Relaxed structures: F-43m InP(110) on I4/mmm Na2HgO2(110)

4 cells of InP(110) on 3 of Na2HgO2(110), with [1-1-2] along [1-1-1]; the film is strained by −1.5% and −2.1% in the plane and +1.4% along its normal. The learned potential PET-MAD placed the film on the substrate, for up to three pairs of terminations. DFT then relaxed up to 6 Å on each side of the interface, with the rest of the substrate held and the rest of the film rigid, and the same atoms of each slab alone.

The interface (24 Hg, 44 In, 48 Na, 48 O and 44 P atoms), relaxed in r2SCAN+rVV10:
208
Lattice="2.3681 6.656 0 -11.8405 6.656 0 0 0 56" pbc="T T F"
Hg -9.465 6.654 7.518
Hg -4.729 6.654 7.518
Hg 0.007 6.654 7.518
O -2.369 1.974 7.58
Na 0 2.398 7.632
Na -7.102 4.255 7.636
Na -2.365 4.255 7.636
O -4.735 4.679 7.582
O 0.002 4.679 7.582
O -9.473 8.63 7.58
O -4.737 8.63 7.58
Na -7.104 9.054 7.632
Na -2.368 9.054 7.632
Na -9.47 10.911 7.636
O -7.103 11.335 7.582
O -0.001 1.984 9.987
Na -2.369 2.349 9.987
Na -4.735 4.306 9.987
Na 0.001 4.306 9.987
O -7.104 4.67 9.991
O -2.367 4.67 9.991
Hg -11.837 6.655 9.984
Hg -7.101 6.655 9.984
Hg -2.365 6.655 9.984
O -7.106 8.64 9.987
O -2.369 8.64 9.987
Na -9.473 9.005 9.987
Na -4.737 9.005 9.987
Na -7.103 10.962 9.987
O -9.472 11.326 9.991
O -2.368 1.995 12.363
Na 0 2.365 12.363
Na -7.104 4.291 12.363
Na -2.368 4.291 12.363
O -4.736 4.661 12.363
O 0 4.661 12.363
Hg -9.472 6.656 12.363
Hg -4.736 6.656 12.363
Hg 0 6.656 12.363
O -9.472 8.651 12.363
O -4.736 8.651 12.363
Na -7.104 9.021 12.363
Na -2.368 9.021 12.363
Na -9.472 10.947 12.363
O -7.104 11.317 12.363
Hg 0 0 14.731
O 0 1.995 14.731
Na -2.368 2.365 14.731
Na -4.736 4.291 14.731
Na 0 4.291 14.731
O -7.104 4.661 14.731
O -2.368 4.661 14.731
Hg -7.104 6.656 14.731
Hg -2.368 6.656 14.731
O -7.104 8.651 14.731
O -2.368 8.651 14.731
Na -9.472 9.021 14.731
Na -4.736 9.021 14.731
Na -7.104 10.947 14.731
O -9.472 11.317 14.731
O -2.368 1.995 17.099
Na 0 2.365 17.099
Na -7.104 4.291 17.099
Na -2.368 4.291 17.099
O -4.736 4.661 17.099
O 0 4.661 17.099
Hg -9.472 6.656 17.099
Hg -4.736 6.656 17.099
Hg 0 6.656 17.099
O -9.472 8.651 17.099
O -4.736 8.651 17.099
Na -7.104 9.021 17.099
Na -2.368 9.021 17.099
Na -9.472 10.947 17.099
O -7.104 11.317 17.099
Hg 0 0 19.467
O 0 1.995 19.467
Na -2.368 2.365 19.467
Na -4.736 4.291 19.467
Na 0 4.291 19.467
O -7.104 4.661 19.467
O -2.368 4.661 19.467
Hg -7.104 6.656 19.467
Hg -2.368 6.656 19.467
O -7.104 8.651 19.467
O -2.368 8.651 19.467
Na -9.472 9.021 19.467
Na -4.736 9.021 19.467
Na -7.104 10.947 19.467
O -9.472 11.317 19.467
Na -7.187 4.359 21.725
Na -2.387 9.009 21.725
Na -2.315 4.29 21.78
O -4.878 8.646 21.765
Na -7.117 9.099 21.781
Na -9.507 11.018 21.833
O -7.244 11.414 21.76
O -4.572 4.679 21.855
Hg -4.721 6.664 21.855
O -2.246 1.993 21.971
Na 0.061 2.375 21.962
O -0.022 4.683 22.065
Hg -9.478 6.694 22.125
Hg 0.031 6.667 22.058
O -9.396 8.7 22.277
O -7.067 4.845 23.832
O -2.545 8.44 23.812
Na -4.655 9.157 24.019
Na -4.899 4.194 24.169
Na -2.792 2.172 24.34
Hg -6.794 6.723 24.413
Na -8.655 9.505 24.45
Hg -2.75 6.692 24.732
O -6.504 8.621 25.117
Na -0.743 4.098 25.191
Hg -11.524 6.885 25.247
O -3.019 4.784 25.349
O -8.353 11.683 25.326
O -0.854 1.875 25.411
Na -6.217 11.079 25.487
P -9.196 8.607 27.028
P -1.894 8.719 26.99
P -6.452 5.499 27.081
P 0.48 5.529 27.104
In -1.86 1.377 27.343
In -4.085 4.562 27.276
In -6.765 8.009 27.297
In -9.105 11.117 27.331
In -7.599 4.771 29.232
In -2.927 8.058 29.193
P -5.329 8.899 29.199
P -7.689 12.098 29.219
P -0.606 2.249 29.332
In -0.534 4.776 29.285
P -2.935 5.532 29.293
In -10.111 7.973 29.285
In -6.473 8.077 31.342
In -1.794 1.405 31.399
In -4.13 4.718 31.379
P 0.62 5.54 31.399
P -6.513 5.551 31.383
P -8.892 8.821 31.356
P -1.823 8.852 31.356
In -8.836 11.349 31.367
P -0.599 2.202 33.482
In -7.68 4.724 33.482
In -0.576 4.724 33.482
P -2.967 5.53 33.482
In -10.048 8.052 33.482
In -2.944 8.052 33.482
P -5.335 8.858 33.482
P -7.703 12.186 33.482
In -1.76 1.396 35.593
In -4.128 4.724 35.593
P -6.519 5.53 35.593
P 0.586 5.53 35.593
In -6.496 8.052 35.593
P -8.887 8.858 35.593
P -1.783 8.858 35.593
In -8.864 11.38 35.593
P -0.599 2.202 37.703
In -7.68 4.724 37.703
In -0.576 4.724 37.703
P -2.967 5.53 37.703
In -10.048 8.052 37.703
In -2.944 8.052 37.703
P -5.335 8.858 37.703
P -7.703 12.186 37.703
In -1.76 1.396 39.814
In -4.128 4.724 39.814
P -6.519 5.53 39.814
P 0.586 5.53 39.814
In -6.496 8.052 39.814
P -8.887 8.858 39.814
P -1.783 8.858 39.814
In -8.864 11.38 39.814
P -0.599 2.202 41.925
In -7.68 4.724 41.925
In -0.576 4.724 41.925
P -2.967 5.53 41.925
In -10.048 8.052 41.925
In -2.944 8.052 41.925
P -5.335 8.858 41.925
P -7.703 12.186 41.925
In -1.776 1.381 44
In -4.144 4.709 44
In -6.512 8.037 44
In -8.88 11.365 44
P -6.543 5.509 44.059
P 0.561 5.509 44.059
P -8.911 8.837 44.059
P -1.807 8.837 44.059
P -0.598 2.19 46.114
P -2.966 5.518 46.114
P -5.334 8.846 46.114
P -7.702 12.174 46.114
In -7.679 4.711 46.226
In -0.574 4.711 46.226
In -10.047 8.039 46.226
In -2.942 8.039 46.226
In -4.466 4.479 47.82
In -6.834 7.806 47.82
In 0.27 7.806 47.82
In -9.203 11.134 47.82
P -6.674 5.413 48.49
P 0.43 5.413 48.49
P -9.042 8.741 48.49
P -1.938 8.741 48.49

The strained slab of F-43m InP(110) alone (44 In and 44 P atoms), relaxed in r2SCAN+rVV10:
88
Lattice="2.3681 6.656 0 -11.8405 6.656 0 0 0 35.84" pbc="T T F"
P -6.713 5.412 7.123
P 0.392 5.412 7.123
P -9.081 8.74 7.122
P -1.977 8.74 7.123
In -4.498 4.48 7.794
In -6.866 7.809 7.794
In 0.238 7.808 7.794
In -9.234 11.136 7.794
In -7.704 4.724 9.383
In -0.599 4.724 9.383
In -10.072 8.052 9.383
In -2.968 8.052 9.383
P -0.629 2.199 9.509
P -2.997 5.527 9.509
P -5.365 8.855 9.509
P -7.733 12.183 9.509
In -1.806 1.381 11.618
In -4.174 4.709 11.618
P -6.575 5.509 11.56
P 0.529 5.509 11.56
In -6.542 8.037 11.618
P -8.943 8.837 11.56
P -1.839 8.837 11.56
In -8.91 11.365 11.618
P -0.629 2.202 13.698
In -7.711 4.724 13.699
In -0.606 4.724 13.699
P -2.997 5.53 13.698
In -10.079 8.052 13.699
In -2.974 8.052 13.699
P -5.365 8.858 13.698
P -7.734 12.186 13.698
In -1.79 1.396 15.809
In -4.158 4.724 15.809
P -6.55 5.53 15.809
P 0.555 5.53 15.809
In -6.527 8.052 15.809
P -8.918 8.858 15.809
P -1.813 8.858 15.809
In -8.895 11.38 15.809
P -0.629 2.202 17.92
In -7.711 4.724 17.92
In -0.606 4.724 17.92
P -2.997 5.53 17.92
In -10.079 8.052 17.92
In -2.974 8.052 17.92
P -5.365 8.858 17.92
P -7.734 12.186 17.92
In -1.79 1.396 20.031
In -4.158 4.724 20.031
P -6.55 5.53 20.031
P 0.555 5.53 20.031
In -6.527 8.052 20.031
P -8.918 8.858 20.031
P -1.813 8.858 20.031
In -8.895 11.38 20.031
P -0.629 2.202 22.141
In -7.711 4.724 22.142
In -0.606 4.724 22.142
P -2.997 5.53 22.141
In -10.079 8.052 22.142
In -2.974 8.052 22.142
P -5.365 8.858 22.141
P -7.734 12.186 22.141
In -1.806 1.381 24.216
In -4.174 4.709 24.216
In -6.543 8.037 24.216
In -8.911 11.365 24.216
P -6.574 5.509 24.275
P 0.531 5.509 24.275
P -8.942 8.837 24.275
P -1.838 8.837 24.275
P -0.629 2.19 26.331
P -2.997 5.518 26.331
P -5.365 8.846 26.331
P -7.733 12.174 26.331
In -7.709 4.711 26.443
In -0.605 4.711 26.443
In -10.078 8.039 26.443
In -2.973 8.039 26.443
In -4.497 4.479 28.037
In -6.865 7.806 28.037
In 0.239 7.806 28.037
In -9.233 11.134 28.037
P -6.705 5.413 28.707
P 0.4 5.413 28.707
P -9.073 8.741 28.707
P -1.968 8.741 28.707
